Relaxed structures from a DFT study of interstitial F at the C core of the basal 90° Shockley partial in SiC (P63mc)

They can include metastable forms and reference structures, such as a clean host or a free molecule. Learned potentials proposed many of the starting structures, and made any amorphous part.

Carriers that the clean core traps (448 C and 448 Si atoms, charge -2), relaxed in r2SCAN:
896
Lattice="19.5304 -20.1947 -1.4829 17.7455 20.1947 1.5496 0 0 12.3107" pbc="T T T"
C 6.995 -2.99 -0.059
Si 5.317 -2.252 -0.074
C 19.103 -17.97 -0.018
Si 20.9 -17.347 -0.018
C 20.984 -15.451 0.001
C 15.691 -15.424 -0.003
Si 17.463 -14.803 0.002
Si 22.777 -14.828 0.006
C 17.5 -12.908 0.019
C 22.815 -12.92 0.027
Si 15.736 -12.277 0.019
Si 21.043 -12.287 0.025
Si 26.389 -12.314 0.047
C 10.429 -10.416 0.024
C 15.736 -10.397 0.034
C 21.053 -10.391 0.04
Si 13.962 -9.779 0.033
Si 19.273 -9.76 0.04
Si 24.62 -9.746 0.049
C 8.648 -7.949 0.007
C 13.942 -7.901 0.048
Si 10.418 -7.346 0.032
C 31.813 -5.317 0.034
Si 6.931 -4.849 -0.023
Si 28.18 -4.565 0.04
C 33.738 -2.813 0.007
C 28.171 -2.594 0.015
Si 31.969 -2.146 -0.004
C 26.4 -10.395 0.052
C 19.251 -7.864 0.056
C 24.617 -7.829 0.06
C 29.973 -7.824 0.053
Si 15.696 -7.258 0.055
Si 21.023 -7.23 0.06
Si 26.4 -7.173 0.062
C 10.408 -5.496 0.05
C 15.646 -5.376 0.075
C 20.969 -5.339 0.077
C 26.385 -5.254 0.073
Si 12.135 -4.81 0.073
Si 17.392 -4.727 0.079
Si 22.739 -4.69 0.082
C 12.076 -2.928 0.114
C 17.278 -2.835 0.099
C 22.619 -2.799 0.104
Si 10.306 -2.391 0.135
Si 15.48 -2.217 0.106
Si 20.794 -2.185 0.1
Si 26.218 -2.064 0.11
C 15.258 -0.333 0.134
C 20.57 -0.303 0.114
Si 18.769 0.322 0.108
C 25.814 -0.222 0.234
Si 13.419 0.272 0.17
Si 24.038 0.365 0.153
C 9.865 -0.565 0.419
C 8.269 -0.553 1.143
C 2.893 -0.318 1.45
C 29.641 -0.19 1.377
Si 4.705 0.296 1.417
Si 18.244 -17.334 1.523
C 23.654 -15.467 1.545
C 18.329 -15.441 1.538
Si 14.832 -14.779 1.539
Si 20.111 -14.813 1.542
Si 7.768 -7.349 1.541
C 7.779 -5.497 1.527
C 4.423 -2.881 1.471
C 31.002 -2.759 1.545
Si 7.878 -2.387 1.454
Si 2.703 -2.214 1.472
Si 34.669 -2.185 1.541
Si 29.21 -2.038 1.523
C 34.881 -0.292 1.513
Si 36.68 0.332 1.521
Si 31.415 0.383 1.467
C 4.921 2.189 1.458
C 31.589 2.275 1.518
Si 6.765 2.775 1.461
Si 33.359 2.88 1.529
Si 28.165 3.013 1.536
C 6.814 4.683 1.506
Si 29.947 5.447 1.55
C 12.206 9.777 1.55
Si 10.429 10.44 1.543
C 15.8 12.308 1.534
C 21.099 12.282 1.538
Si 17.585 12.931 1.532
Si 22.872 12.889 1.539
Si 12.242 12.976 1.531
C 17.644 14.823 1.514
C 22.905 14.761 1.52
Si 14.099 15.486 1.512
Si 19.435 15.452 1.51
C 19.551 17.348 1.484
Si 17.809 17.995 1.484
C 14.858 -12.894 1.555
C 20.152 -12.913 1.561
C 25.488 -12.942 1.581
Si 13.09 -12.273 1.556
Si 18.383 -12.283 1.561
Si 23.713 -12.294 1.572
C 13.087 -10.406 1.568
C 18.389 -10.394 1.576
C 23.726 -10.388 1.584
Si 11.312 -9.804 1.565
Si 16.613 -9.765 1.576
Si 21.943 -9.754 1.583
Si 27.292 -9.745 1.594
C 11.301 -7.942 1.572
C 16.589 -7.876 1.591
C 21.929 -7.851 1.597
C 27.297 -7.817 1.598
Si 13.053 -7.295 1.586
Si 18.352 -7.242 1.597
Si 23.708 -7.207 1.601
Si 29.08 -7.165 1.59
C 13.018 -5.423 1.608
C 18.296 -5.356 1.614
C 23.666 -5.31 1.616
C 29.093 -5.233 1.581
Si 9.54 -4.91 1.595
Si 14.751 -4.75 1.617
Si 20.055 -4.713 1.619
Si 30.925 -4.656 1.571
Si 25.447 -4.64 1.62
C 14.65 -2.859 1.643
C 19.935 -2.821 1.637
C 25.349 -2.746 1.647
Si 18.127 -2.201 1.637
Si 23.487 -2.152 1.646
C 17.921 -0.316 1.649
C 10.503 2.085 1.638
C 15.939 2.202 1.632
C 21.248 2.23 1.627
C 26.429 2.387 1.622
Si 12.299 2.764 1.631
Si 17.701 2.836 1.623
Si 22.989 2.874 1.626
C 12.235 4.67 1.595
C 17.615 4.726 1.6
C 22.921 4.761 1.601
C 28.179 4.867 1.55
Si 8.624 5.284 1.559
Si 14.018 5.328 1.594
Si 19.38 5.364 1.597
Si 24.667 5.427 1.591
C 8.636 7.22 1.553
C 13.991 7.238 1.574
C 19.34 7.258 1.578
C 24.643 7.3 1.576
C 29.954 7.319 1.565
Si 12.203 7.862 1.565
Si 17.559 7.878 1.574
Si 22.871 7.893 1.576
Si 28.179 7.92 1.566
C 17.551 9.77 1.556
C 22.857 9.767 1.562
Si 15.776 10.407 1.551
Si 21.09 10.397 1.556
Si 26.398 10.382 1.566
C 9.552 -3.082 1.653
Si 12.861 -2.258 1.66
C 12.569 -0.378 1.738
C 23.204 -0.279 1.683
Si 16.107 0.308 1.659
Si 21.415 0.337 1.654
Si 26.633 0.53 1.81
Si 10.687 0.183 1.858
Si 7.481 0.206 2.772
C 5.602 -0.359 2.907
Si 28.817 0.54 2.885
C 7.006 -2.98 3.008
Si 5.327 -2.253 2.993
C 32.246 -0.262 3.016
Si 2.054 0.321 2.989
Si 34.036 0.348 3.048
C 7.678 2.108 2.984
C 2.234 2.215 3.003
Si 4.049 2.829 2.999
Si 5.929 5.335 3.045
Si 16.778 15.465 3.05
C 16.894 17.362 3.029
C 19.101 -17.969 3.061
Si 20.898 -17.345 3.061
C 15.69 -15.424 3.075
C 20.983 -15.449 3.079
Si 17.462 -14.802 3.08
Si 22.776 -14.825 3.086
C 17.5 -12.908 3.096
C 22.815 -12.919 3.106
Si 15.736 -12.277 3.097
Si 21.042 -12.286 3.103
Si 26.389 -12.313 3.126
C 10.429 -10.416 3.101
C 15.736 -10.397 3.111
C 21.053 -10.39 3.118
C 26.4 -10.395 3.13
Si 13.962 -9.779 3.11
Si 19.273 -9.76 3.118
Si 24.62 -9.746 3.127
C 8.648 -7.953 3.085
C 13.941 -7.901 3.124
C 19.251 -7.864 3.133
C 24.617 -7.829 3.138
C 29.973 -7.823 3.13
Si 10.42 -7.354 3.112
Si 15.696 -7.258 3.132
Si 21.023 -7.23 3.138
Si 26.4 -7.172 3.14
C 10.412 -5.507 3.132
C 31.813 -5.317 3.112
Si 6.934 -4.851 3.051
Si 28.18 -4.565 3.118
C 33.737 -2.813 3.085
C 28.171 -2.594 3.092
Si 31.968 -2.146 3.074
C 34.207 2.239 3.066
C 29.009 2.397 3.058
Si 9.543 2.688 3.134
Si 30.764 2.939 3.062
C 9.527 4.627 3.115
C 14.936 4.71 3.138
C 20.276 4.738 3.14
C 25.546 4.829 3.131
C 30.814 4.816 3.085
Si 11.319 5.294 3.125
Si 16.71 5.352 3.135
Si 22.033 5.38 3.136
Si 27.302 5.462 3.097
C 11.31 7.22 3.106
C 16.672 7.252 3.115
C 21.997 7.268 3.118
C 27.295 7.325 3.104
Si 9.53 7.865 3.093
Si 14.885 7.872 3.11
Si 20.221 7.883 3.114
Si 25.521 7.911 3.112
C 9.537 9.79 3.083
C 14.882 9.772 3.092
C 20.208 9.767 3.098
C 25.512 9.773 3.106
Si 13.105 10.417 3.086
Si 18.439 10.403 3.092
Si 23.739 10.386 3.099
C 13.127 12.328 3.072
C 18.457 12.298 3.074
C 23.739 12.258 3.083
Si 14.92 12.945 3.07
Si 20.234 12.918 3.073
C 14.976 14.84 3.053
C 20.286 14.805 3.054
Si 22.067 15.421 3.052
C 15.646 -5.376 3.151
C 20.969 -5.34 3.154
C 26.385 -5.254 3.15
Si 12.138 -4.816 3.151
Si 17.393 -4.727 3.156
Si 22.739 -4.69 3.16
C 12.083 -2.933 3.193
C 17.279 -2.836 3.174
C 22.62 -2.799 3.181
Si 10.317 -2.405 3.219
Si 15.482 -2.218 3.182
Si 20.795 -2.186 3.177
Si 26.218 -2.064 3.188
C 15.258 -0.333 3.205
C 20.573 -0.303 3.189
Si 13.426 0.276 3.246
Si 18.774 0.322 3.182
Si 24.038 0.364 3.231
C 13.247 2.171 3.179
C 18.607 2.216 3.165
C 23.863 2.259 3.17
Si 15.019 2.816 3.166
Si 20.358 2.851 3.162
Si 25.572 2.961 3.16
C 25.814 -0.222 3.312
C 9.896 -0.573 3.514
C 8.307 -0.557 4.195
C 4.434 -2.876 4.543
Si 7.892 -2.389 4.529
Si 2.711 -2.214 4.546
C 2.924 -0.318 4.513
C 29.64 -0.19 4.455
Si 4.757 0.292 4.471
Si 31.414 0.383 4.545
C 4.935 2.186 4.527
Si 6.779 2.765 4.533
C 17.994 19.891 4.547
Si 18.243 -17.333 4.601
C 23.657 -15.47 4.62
C 18.329 -15.44 4.617
Si 14.832 -14.779 4.617
Si 20.11 -14.812 4.621
C 14.858 -12.894 4.633
C 20.151 -12.912 4.639
Si 13.091 -12.274 4.634
Si 18.383 -12.283 4.639
Si 23.714 -12.295 4.65
C 13.088 -10.407 4.646
Si 11.313 -9.807 4.643
Si 7.768 -7.349 4.619
C 7.78 -5.495 4.603
Si 30.925 -4.656 4.649
C 31.002 -2.759 4.623
Si 34.668 -2.185 4.62
Si 29.21 -2.038 4.6
C 34.879 -0.292 4.592
Si 36.676 0.333 4.601
C 31.589 2.275 4.596
Si 33.358 2.88 4.607
Si 28.165 3.012 4.614
C 6.82 4.677 4.58
C 28.179 4.867 4.628
Si 8.627 5.286 4.638
Si 29.948 5.447 4.627
C 8.636 7.221 4.631
C 29.955 7.319 4.642
Si 12.204 7.864 4.643
Si 28.18 7.919 4.644
C 12.207 9.779 4.627
C 17.551 9.771 4.634
C 22.857 9.765 4.64
Si 10.429 10.441 4.621
Si 15.776 10.407 4.628
Si 21.09 10.396 4.634
Si 26.398 10.38 4.644
C 15.8 12.309 4.611
C 21.1 12.282 4.616
Si 17.584 12.931 4.61
Si 22.872 12.887 4.617
Si 12.242 12.977 4.609
C 17.643 14.822 4.592
C 22.907 14.762 4.598
Si 14.099 15.486 4.589
Si 19.433 15.451 4.589
C 19.547 17.347 4.566
Si 17.806 17.995 4.565
C 25.489 -12.945 4.658
C 18.389 -10.394 4.653
C 23.726 -10.389 4.662
Si 16.613 -9.765 4.653
Si 21.943 -9.754 4.661
Si 27.292 -9.744 4.672
C 11.303 -7.946 4.651
C 16.589 -7.876 4.668
C 21.929 -7.851 4.675
C 27.297 -7.816 4.676
Si 13.054 -7.298 4.664
Si 18.353 -7.243 4.674
Si 23.708 -7.207 4.679
Si 29.08 -7.165 4.668
C 13.021 -5.426 4.686
C 18.297 -5.356 4.691
C 23.666 -5.31 4.694
C 29.093 -5.233 4.658
Si 9.544 -4.916 4.674
Si 14.754 -4.752 4.694
Si 20.056 -4.713 4.696
Si 25.446 -4.64 4.697
C 9.56 -3.089 4.731
C 14.657 -2.861 4.719
C 19.937 -2.822 4.713
C 25.349 -2.746 4.725
Si 12.872 -2.26 4.739
Si 18.131 -2.201 4.712
Si 23.486 -2.152 4.724
C 17.929 -0.316 4.72
Si 16.122 0.309 4.729
Si 21.414 0.337 4.732
C 10.515 2.086 4.712
C 15.944 2.203 4.707
C 21.247 2.23 4.705
C 26.429 2.387 4.7
Si 12.308 2.767 4.708
Si 17.704 2.837 4.7
Si 22.988 2.873 4.704
C 12.239 4.673 4.672
C 17.617 4.727 4.678
C 22.921 4.76 4.678
Si 14.022 5.331 4.671
Si 19.381 5.365 4.675
Si 24.667 5.426 4.669
C 13.993 7.24 4.651
C 19.34 7.258 4.656
C 24.644 7.299 4.654
Si 17.56 7.879 4.652
Si 22.871 7.893 4.654
C 12.592 -0.376 4.811
C 23.203 -0.279 4.761
Si 10.712 0.183 4.947
Si 26.632 0.53 4.888
Si 7.506 0.204 5.858
C 5.622 -0.359 5.978
Si 28.816 0.54 5.964
C 19.103 -17.97 6.137
Si 20.901 -17.347 6.136
Si 6.939 -4.846 6.13
C 7.016 -2.974 6.083
Si 5.337 -2.251 6.069
C 32.245 -0.262 6.095
Si 2.068 0.321 6.057
Si 34.034 0.348 6.127
C 7.692 2.105 6.058
C 2.239 2.214 6.076
C 34.206 2.24 6.145
C 29.009 2.397 6.136
Si 4.057 2.825 6.073
Si 30.764 2.938 6.14
Si 5.933 5.329 6.121
Si 14.919 12.945 6.148
C 14.975 14.839 6.131
C 20.289 14.806 6.132
Si 22.071 15.424 6.129
Si 16.777 15.465 6.128
C 16.893 17.361 6.108
C 20.984 -15.45 6.156
C 15.69 -15.424 6.153
Si 17.462 -14.802 6.158
Si 22.778 -14.829 6.162
C 17.5 -12.908 6.174
C 22.815 -12.921 6.183
Si 15.736 -12.277 6.175
Si 21.043 -12.287 6.181
Si 26.39 -12.315 6.203
C 10.429 -10.417 6.18
C 15.737 -10.397 6.189
C 21.053 -10.391 6.196
C 26.4 -10.396 6.207
Si 13.963 -9.78 6.188
Si 19.273 -9.76 6.196
Si 24.621 -9.746 6.204
C 8.649 -7.952 6.163
C 13.943 -7.903 6.201
C 19.251 -7.864 6.211
C 24.617 -7.83 6.216
C 29.973 -7.823 6.208
Si 10.422 -7.356 6.19
Si 15.697 -7.259 6.209
Si 21.023 -7.23 6.216
Si 26.4 -7.172 6.218
C 10.416 -5.511 6.209
C 15.648 -5.377 6.228
C 20.969 -5.34 6.232
C 26.384 -5.254 6.228
C 31.813 -5.317 6.19
Si 12.142 -4.819 6.229
Si 17.395 -4.728 6.233
Si 22.739 -4.69 6.238
Si 28.18 -4.565 6.196
C 33.737 -2.813 6.163
C 28.171 -2.594 6.17
Si 31.968 -2.146 6.152
C 18.605 2.215 6.244
C 23.863 2.259 6.248
Si 9.557 2.69 6.211
Si 15.026 2.819 6.242
Si 20.357 2.85 6.241
Si 25.571 2.961 6.237
C 9.531 4.628 6.19
C 14.94 4.713 6.215
C 20.276 4.738 6.218
C 25.546 4.829 6.209
C 30.814 4.816 6.162
Si 11.323 5.296 6.203
Si 16.712 5.354 6.212
Si 22.033 5.38 6.214
Si 27.302 5.461 6.175
C 11.312 7.222 6.184
C 16.673 7.253 6.193
C 21.996 7.267 6.196
C 27.295 7.325 6.181
Si 9.531 7.866 6.171
Si 14.886 7.873 6.188
Si 20.221 7.883 6.193
Si 25.521 7.91 6.19
C 9.537 9.79 6.16
C 14.883 9.772 6.17
C 20.208 9.767 6.176
C 25.512 9.772 6.184
Si 13.105 10.417 6.164
Si 18.439 10.403 6.17
Si 23.739 10.386 6.177
C 13.127 12.328 6.15
C 18.458 12.299 6.152
C 23.74 12.258 6.161
Si 20.235 12.919 6.151
C 12.094 -2.938 6.266
C 17.286 -2.837 6.25
C 22.619 -2.799 6.259
Si 10.329 -2.404 6.294
Si 15.493 -2.219 6.257
Si 20.794 -2.186 6.255
Si 26.217 -2.064 6.266
C 15.289 -0.334 6.27
C 20.57 -0.304 6.268
Si 13.475 0.278 6.305
Si 18.77 0.321 6.262
Si 24.037 0.364 6.309
C 13.259 2.174 6.252
C 25.813 -0.222 6.39
C 9.928 -0.57 6.57
C 8.332 -0.554 7.286
C 29.639 -0.19 7.533
Si 4.76 0.29 7.544
C 4.436 -2.875 7.617
Si 7.906 -2.382 7.61
Si 2.714 -2.212 7.62
C 2.923 -0.317 7.583
Si 31.414 0.383 7.623
C 4.94 2.184 7.6
Si 6.787 2.753 7.613
C 19.552 17.348 7.64
Si 17.809 17.995 7.64
C 18.002 19.891 7.618
Si 18.244 -17.334 7.677
C 23.658 -15.473 7.697
C 18.329 -15.441 7.694
Si 14.832 -14.779 7.695
Si 20.111 -14.813 7.698
C 14.858 -12.894 7.711
C 20.152 -12.913 7.716
C 25.489 -12.946 7.734
Si 13.091 -12.274 7.711
Si 18.383 -12.284 7.716
Si 23.714 -12.296 7.726
C 13.088 -10.406 7.724
C 18.389 -10.394 7.731
C 23.726 -10.389 7.739
Si 11.313 -9.806 7.722
Si 16.613 -9.765 7.731
Si 21.943 -9.754 7.738
Si 27.292 -9.745 7.749
C 11.303 -7.944 7.731
C 16.589 -7.876 7.747
Si 7.769 -7.346 7.696
Si 13.055 -7.298 7.742
Si 29.08 -7.165 7.746
C 7.783 -5.493 7.681
C 29.093 -5.233 7.736
Si 9.548 -4.913 7.75
Si 30.925 -4.656 7.726
C 31.002 -2.759 7.701
Si 34.669 -2.185 7.696
Si 29.21 -2.038 7.678
C 34.882 -0.292 7.668
Si 36.681 0.332 7.675
C 31.589 2.275 7.674
Si 33.358 2.88 7.685
Si 28.165 3.012 7.692
C 6.823 4.671 7.657
C 12.245 4.677 7.748
C 28.179 4.867 7.705
Si 8.63 5.283 7.715
Si 14.024 5.332 7.749
Si 24.666 5.426 7.746
Si 29.948 5.447 7.705
C 8.637 7.219 7.708
C 13.994 7.241 7.729
C 19.34 7.258 7.734
C 24.643 7.299 7.732
C 29.955 7.319 7.72
Si 12.205 7.864 7.722
Si 17.56 7.879 7.73
Si 22.871 7.893 7.732
Si 28.18 7.919 7.722
C 12.207 9.778 7.705
C 17.551 9.771 7.712
C 22.857 9.766 7.718
Si 10.43 10.44 7.699
Si 15.777 10.407 7.707
Si 21.091 10.397 7.712
Si 26.398 10.38 7.722
C 15.8 12.309 7.689
C 21.101 12.283 7.693
Si 17.585 12.931 7.688
Si 22.874 12.89 7.695
Si 12.242 12.977 7.687
C 17.644 14.823 7.67
C 22.911 14.765 7.675
Si 14.098 15.486 7.667
Si 19.435 15.452 7.666
C 21.929 -7.851 7.752
C 27.297 -7.817 7.754
Si 18.352 -7.243 7.752
Si 23.708 -7.207 7.757
C 13.025 -5.429 7.762
C 18.297 -5.356 7.77
C 23.666 -5.31 7.772
Si 14.757 -4.753 7.771
Si 20.055 -4.713 7.774
Si 25.446 -4.64 7.775
C 9.569 -3.092 7.799
C 14.668 -2.864 7.794
C 19.936 -2.822 7.792
C 25.348 -2.746 7.803
Si 12.888 -2.261 7.81
Si 18.129 -2.202 7.793
Si 23.486 -2.152 7.802
C 12.668 -0.376 7.842
C 17.924 -0.317 7.804
C 23.202 -0.279 7.838
Si 16.113 0.306 7.815
Si 21.413 0.337 7.811
C 10.536 2.091 7.776
C 15.939 2.201 7.788
C 21.246 2.23 7.783
C 26.429 2.387 7.778
Si 12.315 2.773 7.782
Si 17.701 2.836 7.78
Si 22.988 2.873 7.782
C 17.616 4.726 7.756
C 22.921 4.76 7.756
Si 19.381 5.364 7.753
Si 10.83 0.188 7.957
Si 26.632 0.53 7.966
C 5.604 -0.357 9.046
Si 7.549 0.187 8.987
Si 28.816 0.54 9.042
Si 5.339 -2.242 9.143
Si 2.069 0.319 9.131
C 7.699 2.101 9.14
Si 4.059 2.82 9.148
C 19.104 -17.97 9.214
Si 20.902 -17.348 9.213
C 20.985 -15.452 9.233
C 15.691 -15.424 9.231
Si 17.463 -14.803 9.235
Si 22.778 -14.829 9.238
C 8.649 -7.949 9.241
Si 6.941 -4.837 9.205
C 7.019 -2.969 9.158
C 33.738 -2.813 9.24
C 28.171 -2.594 9.248
Si 31.969 -2.146 9.229
C 32.247 -0.263 9.172
Si 34.037 0.347 9.203
C 2.24 2.212 9.152
C 34.207 2.239 9.222
C 29.009 2.397 9.214
Si 30.764 2.939 9.218
C 30.814 4.816 9.24
Si 5.933 5.327 9.196
Si 9.531 7.864 9.248
C 9.537 9.789 9.238
C 14.882 9.772 9.248
Si 13.105 10.416 9.242
Si 18.439 10.404 9.248
C 13.127 12.328 9.228
C 18.458 12.299 9.229
C 23.741 12.26 9.238
Si 14.92 12.945 9.225
Si 20.236 12.92 9.228
C 14.976 14.84 9.209
C 20.29 14.807 9.208
Si 22.073 15.427 9.206
Si 16.778 15.465 9.205
C 16.895 17.362 9.184
C 17.5 -12.908 9.252
C 22.816 -12.922 9.26
Si 15.736 -12.277 9.252
Si 21.043 -12.287 9.258
Si 26.39 -12.316 9.28
C 10.429 -10.416 9.258
C 15.737 -10.397 9.267
C 21.053 -10.391 9.273
C 26.4 -10.396 9.284
Si 13.963 -9.779 9.266
Si 19.273 -9.76 9.274
Si 24.621 -9.746 9.281
C 13.942 -7.901 9.281
C 19.251 -7.864 9.289
C 24.617 -7.83 9.293
C 29.973 -7.824 9.286
Si 10.421 -7.349 9.27
Si 15.696 -7.259 9.288
Si 21.023 -7.23 9.293
Si 26.4 -7.173 9.295
C 10.415 -5.502 9.29
C 15.647 -5.377 9.308
C 20.969 -5.34 9.31
C 26.384 -5.254 9.306
C 31.813 -5.317 9.267
Si 12.146 -4.816 9.305
Si 17.393 -4.727 9.312
Si 22.739 -4.69 9.316
Si 28.18 -4.565 9.273
C 12.103 -2.948 9.338
C 17.282 -2.837 9.331
C 22.619 -2.799 9.337
Si 10.344 -2.371 9.345
Si 15.485 -2.22 9.341
Si 20.794 -2.186 9.333
Si 26.217 -2.064 9.344
C 20.569 -0.304 9.347
Si 18.768 0.321 9.342
C 13.244 2.167 9.337
C 18.604 2.215 9.322
C 23.863 2.259 9.325
Si 9.554 2.674 9.279
Si 15.016 2.813 9.324
Si 20.357 2.85 9.318
Si 25.571 2.961 9.315
C 9.532 4.622 9.265
C 14.936 4.708 9.294
C 20.276 4.738 9.296
C 25.546 4.829 9.286
Si 11.321 5.292 9.28
Si 16.709 5.351 9.291
Si 22.032 5.38 9.292
Si 27.301 5.462 9.253
C 11.312 7.219 9.261
C 16.672 7.251 9.271
C 21.996 7.267 9.274
C 27.295 7.325 9.259
Si 14.885 7.871 9.266
Si 20.221 7.883 9.27
Si 25.521 7.911 9.268
C 20.208 9.767 9.254
C 25.512 9.773 9.262
Si 23.739 10.387 9.255
C 15.267 -0.335 9.364
Si 13.432 0.268 9.405
Si 24.037 0.364 9.387
C 10.187 -0.56 9.467
C 25.813 -0.222 9.467
C 7.971 -0.538 10.563
C 29.641 -0.19 10.61
Si 4.75 0.283 10.622
C 4.436 -2.873 10.696
Si 7.86 -2.352 10.711
Si 2.712 -2.213 10.698
C 2.916 -0.319 10.664
C 34.882 -0.292 10.745
Si 31.415 0.383 10.7
C 4.936 2.179 10.68
Si 6.782 2.756 10.687
C 6.82 4.673 10.733
C 17.644 14.823 10.747
Si 14.099 15.486 10.745
Si 19.436 15.453 10.743
C 19.553 17.348 10.715
Si 17.811 17.995 10.717
C 18.003 19.891 10.694
Si 18.245 -17.335 10.755
C 23.657 -15.472 10.774
C 18.33 -15.441 10.771
Si 14.832 -14.779 10.772
Si 20.111 -14.814 10.775
C 14.858 -12.894 10.788
C 20.152 -12.913 10.793
C 25.489 -12.945 10.812
Si 13.091 -12.273 10.789
Si 18.384 -12.284 10.794
Si 23.714 -12.295 10.804
C 13.088 -10.406 10.802
C 18.389 -10.394 10.809
C 23.726 -10.389 10.817
Si 11.312 -9.805 10.799
Si 16.613 -9.765 10.809
Si 21.943 -9.754 10.816
Si 27.292 -9.745 10.826
C 11.302 -7.943 10.808
C 16.589 -7.876 10.825
C 21.929 -7.851 10.83
C 27.297 -7.817 10.831
Si 7.77 -7.34 10.773
Si 13.054 -7.296 10.822
Si 18.352 -7.242 10.83
Si 23.708 -7.207 10.834
Si 29.08 -7.165 10.823
C 7.782 -5.484 10.759
C 13.021 -5.426 10.845
C 18.296 -5.356 10.848
C 23.666 -5.31 10.85
C 29.093 -5.233 10.814
Si 9.541 -4.884 10.822
Si 30.925 -4.656 10.804
C 31.002 -2.759 10.778
Si 34.67 -2.185 10.773
Si 29.21 -2.038 10.756
Si 36.682 0.331 10.752
C 31.589 2.275 10.751
Si 33.359 2.88 10.762
Si 28.165 3.013 10.769
C 12.234 4.665 10.828
C 17.615 4.726 10.834
C 22.921 4.76 10.834
C 28.179 4.867 10.783
Si 8.628 5.279 10.789
Si 14.017 5.325 10.827
Si 19.38 5.364 10.831
Si 24.666 5.427 10.824
Si 29.947 5.447 10.783
C 8.637 7.217 10.785
C 13.991 7.237 10.807
C 19.34 7.258 10.812
C 24.643 7.3 10.81
C 29.954 7.319 10.798
Si 12.203 7.862 10.799
Si 17.559 7.878 10.807
Si 22.871 7.894 10.81
Si 28.18 7.92 10.8
C 12.206 9.777 10.783
C 17.551 9.77 10.79
C 22.858 9.767 10.796
Si 10.429 10.44 10.776
Si 15.777 10.407 10.784
Si 21.091 10.398 10.79
Si 26.398 10.382 10.8
C 15.8 12.309 10.767
C 21.102 12.285 10.771
Si 17.585 12.932 10.765
Si 22.875 12.893 10.772
Si 12.242 12.976 10.765
C 22.912 14.768 10.752
Si 14.752 -4.75 10.851
Si 20.055 -4.713 10.852
Si 25.446 -4.64 10.853
C 9.553 -3.044 10.868
C 14.654 -2.86 10.878
C 19.935 -2.821 10.87
C 25.348 -2.746 10.88
Si 12.864 -2.254 10.891
Si 18.127 -2.201 10.872
Si 23.486 -2.152 10.879
C 17.92 -0.317 10.883
C 23.203 -0.279 10.916
Si 16.107 0.306 10.896
Si 21.413 0.337 10.888
C 10.493 2.081 10.867
C 15.937 2.201 10.867
C 21.247 2.23 10.861
C 26.429 2.387 10.855
Si 12.292 2.753 10.865
Si 17.699 2.835 10.858
Si 22.988 2.873 10.86
C 12.582 -0.379 10.976
Si 10.633 0.168 11.035
Si 26.633 0.53 11.042
Si 7.354 0.214 12.081
Si 28.817 0.54 12.119
C 5.519 -0.355 12.191
C 32.247 -0.262 12.249
Si 2.064 0.318 12.213
C 7.653 2.111 12.236
C 2.238 2.211 12.232
Si 4.055 2.822 12.227
Si 34.037 0.347 12.281
C 34.207 2.239 12.299
C 29.009 2.397 12.291
Si 30.765 2.939 12.295
C 9.522 4.62 12.347
C 30.814 4.816 12.318
Si 5.931 5.33 12.273
Si 27.301 5.462 12.33
C 11.309 7.217 12.339
C 16.671 7.251 12.348
C 27.295 7.325 12.337
Si 9.53 7.863 12.325
Si 14.884 7.87 12.343
Si 20.221 7.883 12.347
Si 25.521 7.911 12.345
C 9.537 9.789 12.315
C 14.882 9.771 12.325
C 20.208 9.767 12.331
C 25.512 9.773 12.339
Si 13.105 10.416 12.32
Si 18.439 10.403 12.325
Si 23.74 10.389 12.332
C 13.127 12.328 12.306
C 18.458 12.299 12.307
C 23.742 12.262 12.316
Si 14.92 12.945 12.303
Si 20.236 12.92 12.306
C 14.976 14.84 12.286
C 20.29 14.808 12.286
Si 22.073 15.427 12.283
Si 16.778 15.465 12.282
C 16.895 17.362 12.261
C 13.242 2.168 12.416
C 18.604 2.215 12.399
C 23.864 2.259 12.403
Si 9.527 2.674 12.365
Si 15.014 2.813 12.401
Si 20.357 2.85 12.396
Si 25.572 2.961 12.392
C 14.935 4.708 12.371
C 20.276 4.738 12.373
C 25.546 4.829 12.364
Si 11.316 5.288 12.357
Si 16.708 5.351 12.368
Si 22.033 5.38 12.369
C 21.996 7.267 12.351
C 18 19.891 13.774
